Relaxed structures from a DFT study of an O vacancy holding one H in amorphous In-Ga-Zn oxide (In:Ga:Zn = 3:1:1)

They can include metastable forms and reference structures, such as a clean host or a free molecule. Learned potentials proposed many of the starting structures, and made any amorphous part.

A periodic cell (Ga14HIn42O97Zn14, charge +1), relaxed in r2SCAN:
168
Lattice="12.9138 0 0 0 12.9138 0 0 0 12.9138" pbc="T T T"
In 4.714 10.621 0.02
O 3.698 12.472 0.18
Ga 5.046 0.83 0.337
O 4.055 2.47 0.331
O 11.257 1.809 0.431
O 8.642 9.803 0.427
Ga 9.345 1.519 0.619
O 1.174 5.997 0.619
In 1.992 2.483 0.67
O 11.669 8.379 0.704
Zn 2.417 8.816 0.912
In 12.82 12.841 0.996
O 11.348 4.868 1.05
O 8.603 6.12 1.109
O 0.959 10.898 1.107
O 6.399 11.719 1.13
O 6.005 5.21 1.156
Ga 2.872 5.777 1.248
O 6.233 8.363 1.49
O 3.695 7.317 1.704
Ga 12.524 9.724 1.742
O 11.305 11.314 1.717
O 5.987 1.462 1.757
Ga 11.828 3.029 1.77
In 12.49 6.666 1.776
O 3.757 10.096 1.869
O 1.76 0.676 1.969
In 5.213 3.461 2.015
O 0.7 3.212 2.115
O 3.195 4.264 2.191
O 1.062 8.405 2.169
In 7.443 10.071 2.174
In 2.557 11.719 2.242
O 8.792 1.252 2.373
Ga 7.186 0.166 2.456
In 7.084 6.596 2.571
In 9.791 5.053 2.697
O 12.004 0.836 2.805
In 4.695 8.643 3.107
O 8.343 11.691 3.089
O 10.79 3.319 3.24
In 10.262 12.557 3.235
O 8.335 8.459 3.324
O 11.068 6.578 3.51
O 11.974 9.275 3.475
O 0.876 6.107 3.639
O 8.004 5.097 3.662
In 0.854 0.91 3.89
In 1.96 4.119 3.881
Ga 1.473 7.885 3.905
O 5.445 3.415 4.02
O 6.021 10.114 4.005
H 4.29 11.278 4
O 1.002 11.627 4.046
O 5.845 7.173 4.099
O 3.649 12 4.141
In 10.223 8.497 4.172
O 6.555 0.597 4.27
O 3.21 7.994 4.44
O 2.553 2.057 4.498
Zn 4.65 1.764 4.605
Zn 8.197 1.656 4.658
Ga 12.546 10.489 4.849
O 10.74 11.053 4.765
O 9.925 0.866 5.008
Zn 6.872 4.354 5.019
In 11.23 2.541 5.238
O 0.276 3.751 5.166
In 12.245 5.662 5.151
O 0.74 8.844 5.309
In 7.333 8.868 5.287
In 6.061 11.802 5.454
O 3.008 4.857 5.639
In 4.391 6.618 5.555
O 10.554 4.542 5.663
In 2.205 11.452 5.817
O 12.868 1.224 5.86
O 8.073 3.091 6.008
O 9.244 8.205 5.978
Zn 1.445 2.47 6.209
O 7.839 10.868 6.279
O 5.77 5.254 6.388
In 9.768 11.912 6.376
O 5.015 1.861 6.499
O 5.871 8.075 6.59
O 0.109 11.14 6.563
O 0.391 6.526 6.738
O 2.837 9.825 6.823
Ga 1.641 8.328 6.889
In 4.363 3.862 7.141
Ga 9.572 4.382 7.198
O 3.096 7.143 7.246
Zn 1.874 5.311 7.265
O 8.36 0.417 7.412
O 2.174 12.817 7.355
In 6.962 2.052 7.456
In 4.693 9.543 7.523
O 2.645 2.585 7.62
Zn 6.826 6.631 7.593
In 0.059 0.123 7.807
O 10.885 0.069 7.818
O 10.525 2.798 7.793
Zn 9.487 8.731 7.886
O 10.374 10.409 7.892
O 8.222 5.316 7.967
In 3.861 0.816 8.064
Zn 12.329 9.997 8.065
In 7.228 11.79 8.355
O 10.862 5.226 8.527
O 0.711 8.631 8.465
Ga 9.664 1.305 8.595
O 5.828 0.448 8.714
O 5.768 3.312 8.671
O 3.28 4.869 8.718
O 6.181 10.146 8.727
O 0.551 4.55 8.792
In 12.571 6.645 8.772
O 8.04 7.915 8.934
Ga 11.831 3.617 9.008
Ga 3.766 6.696 9.029
O 10.929 7.894 9.169
O 0.097 1.914 9.284
O 5.628 6.481 9.271
O 8.135 2.195 9.408
O 4.159 8.633 9.386
O 12.601 11.533 9.383
In 1.995 3.064 9.551
Zn 6.595 4.802 9.646
In 9.356 6.38 9.597
In 10.44 11.618 9.699
O 3.472 1.483 10.11
O 2.242 7.017 10.084
In 6.332 8.549 10.084
O 8.37 11.691 10.059
O 10.345 0.831 10.3
In 6.031 1.909 10.294
In 2.403 9.122 10.428
O 8.306 4.887 10.698
Zn 9.203 3.061 10.797
O 11.201 3.51 10.829
O 2.218 11.305 10.795
O 12.513 6.282 10.993
O 10.546 10.045 11.13
Ga 0.394 11.131 11.062
In 12.071 1.47 11.242
In 11.621 8.257 11.337
Zn 2.69 0.175 11.362
O 5.924 3.749 11.379
O 0.522 9.31 11.382
In 1.551 5.753 11.494
O 2.096 3.726 11.571
O 10.003 6.864 11.645
O 6.177 10.129 11.602
O 6.105 0.525 11.789
Zn 4.104 3.938 11.827
O 6.81 7.23 11.793
In 7.425 11.781 11.923
Zn 11.16 5.167 12
O 12.098 12.197 12.015
O 1.042 1.141 12.257
O 3.584 8.879 12.283
O 3.669 5.749 12.428
In 7.467 4.747 12.613
O 8.652 2.977 12.699
In 8.589 7.845 12.792
In 5.05 7.297 12.911
In 10.3 11.048 12.875
O 9.054 12.726 12.863

A periodic cell (Ga14HIn42O97Zn14, charge +1), relaxed in HSE06:
168
Lattice="12.9138 0 0 0 12.9138 0 0 0 12.9138" pbc="T T T"
In 4.773 10.643 0.078
O 3.722 12.471 0.175
Ga 5.043 0.843 0.357
O 11.278 1.799 0.408
O 4.036 2.474 0.369
O 8.694 9.716 0.481
Ga 9.373 1.472 0.567
In 1.978 2.444 0.635
O 1.194 6.01 0.607
O 11.701 8.362 0.702
O 11.361 4.886 1.026
Zn 2.422 8.867 0.958
In 12.814 12.812 0.996
O 8.588 6.09 1.099
O 0.963 10.871 1.145
O 6.44 11.707 1.132
O 6.035 5.147 1.175
Ga 2.884 5.796 1.256
O 6.241 8.352 1.501
Ga 11.845 3.059 1.707
O 3.679 7.357 1.688
O 11.303 11.304 1.701
O 5.978 1.45 1.783
In 12.515 6.66 1.763
Ga 12.508 9.708 1.766
O 3.785 10.121 1.907
O 1.742 0.649 1.956
O 0.717 3.221 2.047
In 5.2 3.451 2.049
O 3.226 4.319 2.236
O 1.045 8.402 2.2
In 7.469 10.048 2.181
O 8.828 1.182 2.296
In 2.546 11.708 2.267
Ga 7.21 0.16 2.462
In 7.078 6.572 2.572
In 9.791 5.044 2.665
O 12.013 0.813 2.804
In 4.705 8.623 3.122
O 8.351 11.668 3.096
O 10.807 3.326 3.18
In 10.255 12.565 3.228
O 8.316 8.43 3.368
O 11.082 6.536 3.498
O 11.92 9.288 3.499
O 0.877 6.1 3.635
O 8.045 5.126 3.684
In 0.853 0.889 3.883
In 1.975 4.114 3.874
Ga 1.472 7.873 3.921
O 5.471 3.385 4.034
O 5.733 7.04 4.013
O 6.04 10.081 4.014
H 4.264 11.273 4.008
O 1.015 11.623 4.066
In 10.22 8.4 4.157
O 3.636 11.998 4.152
O 6.572 0.571 4.282
O 2.545 2.044 4.476
O 3.203 8.006 4.451
Zn 4.65 1.762 4.638
Zn 8.149 1.598 4.824
O 10.79 11.157 4.775
Ga 12.542 10.499 4.857
O 9.915 0.899 4.989
Zn 6.873 4.37 5.019
In 11.247 2.525 5.142
O 0.284 3.719 5.097
In 12.257 5.613 5.134
O 0.733 8.841 5.311
In 7.395 8.948 5.326
In 4.373 6.597 5.536
In 6.037 11.788 5.452
O 2.999 4.849 5.643
O 10.588 4.479 5.682
O 12.862 1.225 5.843
In 2.206 11.461 5.837
O 9.282 8.238 5.982
O 8.047 3.112 6.067
Zn 1.457 2.45 6.188
O 7.859 10.909 6.266
O 5.749 5.255 6.395
In 9.779 11.92 6.38
O 5.008 1.889 6.532
O 5.901 8.08 6.523
O 0.128 11.141 6.571
O 0.365 6.479 6.717
O 2.844 9.846 6.839
Ga 1.65 8.352 6.884
In 4.352 3.885 7.167
Ga 9.566 4.356 7.199
O 3.104 7.169 7.238
Zn 1.869 5.323 7.268
O 2.163 12.857 7.335
O 8.334 0.449 7.396
In 6.941 2.086 7.512
In 4.704 9.509 7.492
O 2.631 2.614 7.625
Zn 6.817 6.627 7.584
In 0.038 0.128 7.792
O 10.87 0.083 7.805
O 10.482 2.809 7.878
Zn 9.502 8.734 7.909
O 10.377 10.421 7.895
O 8.241 5.334 7.958
In 3.844 0.842 8.066
Zn 12.336 10.002 8.064
In 7.199 11.818 8.329
O 0.667 8.581 8.422
O 10.852 5.232 8.537
Ga 9.643 1.295 8.609
O 5.801 0.462 8.729
O 5.745 3.337 8.704
O 3.26 4.904 8.712
In 12.528 6.637 8.734
O 6.203 10.139 8.663
O 0.533 4.546 8.807
O 8.037 7.922 8.946
Ga 11.815 3.621 9.025
Ga 3.765 6.724 9.027
O 10.911 7.884 9.178
O 0.092 1.908 9.288
O 5.621 6.506 9.254
O 8.104 2.172 9.44
O 4.172 8.669 9.379
O 12.586 11.548 9.37
In 1.97 3.067 9.551
In 9.336 6.378 9.591
Zn 6.552 4.835 9.697
In 10.429 11.61 9.695
O 8.357 11.704 10.01
O 3.455 1.49 10.1
In 6.34 8.597 10.071
O 2.313 7.062 10.152
O 10.352 0.801 10.291
In 6 1.92 10.303
In 2.458 9.152 10.488
O 8.275 4.91 10.727
Zn 9.192 3.089 10.778
O 11.191 3.502 10.835
O 2.202 11.304 10.772
O 12.532 6.297 10.971
Ga 0.381 11.124 11.036
O 10.561 10.05 11.125
In 12.069 1.445 11.228
In 11.627 8.256 11.322
O 0.524 9.31 11.338
Zn 2.698 0.159 11.353
O 5.912 3.739 11.399
In 1.559 5.77 11.487
O 2.103 3.748 11.555
O 10.007 6.871 11.631
O 6.18 10.193 11.583
O 6.106 0.565 11.809
O 6.77 7.308 11.778
Zn 4.098 3.953 11.868
In 7.417 11.835 11.866
Zn 11.175 5.182 11.972
O 12.115 12.184 12.021
O 1.044 1.13 12.23
O 3.613 8.939 12.32
O 3.695 5.766 12.452
In 7.467 4.669 12.644
O 8.666 2.942 12.683
In 8.568 7.8 12.772
O 9.075 12.687 12.789
In 5.037 7.341 12.91
In 10.286 11.003 12.881
